Relaxed structures: Ru(0001) on Y2Si2O7(110) (thortveitite structure)

The metal film is strained to fit the substrate, and the learned potential PET-MAD placed it. DFT then relaxed the substrate's upper half and the film's two nearest planes, with the rest of the film rigid.

The substrate's slab alone (42 O, 12 Si and 12 Y atoms), relaxed in r2SCAN+rVV10:
66
Lattice="4.7169 0 0 -2.098 16.8139 0 0 0 29.2651" pbc="T T F"
O 0.268 0.73 5.5
O -0.432 6.335 5.5
O -1.131 11.94 5.5
O 1.794 3.027 5.726
O 1.095 8.632 5.726
O 0.396 14.237 5.726
Y 2.767 4.925 6.073
Y 2.067 10.529 6.073
Y 1.368 16.134 6.073
Si 1.117 1.747 6.428
Si 0.417 7.352 6.428
Si -0.282 12.956 6.428
O 2.238 0.748 7.148
O 1.538 6.352 7.148
O 0.839 11.957 7.148
O 0.198 2.3 7.691
O -0.501 7.905 7.691
O -1.201 13.51 7.691
O 3.421 4.511 8.093
O 2.721 10.116 8.093
O 2.022 15.721 8.093
Si 4.29 3.315 8.805
Si 3.591 8.92 8.805
Si 2.891 14.525 8.805
Y 2.631 0.303 9.303
Y 1.932 5.907 9.303
Y 1.233 11.512 9.303
O 3.341 2.366 9.723
O 0.745 4.018 9.692
O 2.642 7.971 9.723
O 0.046 9.622 9.692
O 1.942 13.575 9.723
O -0.653 15.227 9.692
O 1.195 1.028 10.86
O 0.496 6.633 10.86
O -0.203 12.238 10.86
O 3.05 5.043 11.07
O 2.351 10.648 11.071
O 1.652 16.252 11.07
Y 1.903 3.099 11.366
Y 1.204 8.704 11.366
Y 0.504 14.308 11.366
Si 0.271 0.13 11.861
Si -0.428 5.734 11.861
Si -1.127 11.339 11.861
O 0.448 4.55 12.581
O -0.252 10.154 12.581
O -0.951 15.759 12.581
O 4.45 1.223 12.953
O 3.75 6.828 12.953
O 3.051 12.433 12.953
O 2.36 2.7 13.512
O 1.661 8.304 13.512
O 0.962 13.909 13.512
Si 3.509 1.728 14.223
Si 2.81 7.333 14.223
Si 2.111 12.938 14.223
Y 1.15 4.149 14.583
Y 0.451 9.753 14.583
Y -0.248 15.358 14.583
O 2.862 0.423 14.91
O 2.163 6.028 14.91
O 1.463 11.633 14.91
O 4.336 2.751 15.165
O 3.637 8.355 15.165
O 2.937 13.96 15.165

The strained film alone (52 Ru atoms), relaxed in r2SCAN+rVV10:
52
Lattice="4.7169 0 0 -2.098 16.8139 0 0 0 29.2651" pbc="T T F"
Ru 2.393 0.563 17.463
Ru 0.054 1.856 17.463
Ru 2.433 3.15 17.463
Ru 0.094 4.443 17.463
Ru 2.473 5.737 17.463
Ru 0.134 7.03 17.463
Ru 2.513 8.323 17.463
Ru 0.174 9.617 17.463
Ru 2.553 10.91 17.463
Ru 0.214 12.203 17.463
Ru 2.593 13.497 17.463
Ru 0.254 14.79 17.463
Ru 2.633 16.084 17.463
Ru 0.852 0.557 19.54
Ru 3.23 1.85 19.54
Ru 0.892 3.143 19.54
Ru 3.27 4.437 19.54
Ru 0.932 5.73 19.54
Ru 3.31 7.024 19.54
Ru 0.972 8.317 19.54
Ru 3.35 9.61 19.54
Ru 1.012 10.904 19.54
Ru -1.327 12.197 19.54
Ru 1.052 13.49 19.54
Ru -1.286 14.784 19.54
Ru 1.092 16.077 19.54
Ru 2.402 0.565 21.683
Ru 0.063 1.858 21.683
Ru 2.442 3.151 21.683
Ru 0.103 4.445 21.683
Ru 2.482 5.738 21.683
Ru 0.143 7.032 21.683
Ru 2.522 8.325 21.683
Ru 0.183 9.618 21.683
Ru 2.562 10.912 21.683
Ru 0.223 12.205 21.683
Ru 2.602 13.498 21.683
Ru 0.263 14.792 21.683
Ru 2.642 16.085 21.683
Ru 0.829 0.565 23.811
Ru 3.208 1.858 23.811
Ru 0.869 3.151 23.811
Ru 3.248 4.445 23.811
Ru 0.909 5.738 23.811
Ru 3.288 7.032 23.811
Ru 0.949 8.325 23.811
Ru 3.328 9.618 23.811
Ru 0.989 10.912 23.811
Ru -1.349 12.205 23.811
Ru 1.03 13.498 23.811
Ru -1.309 14.792 23.811
Ru 1.07 16.085 23.811
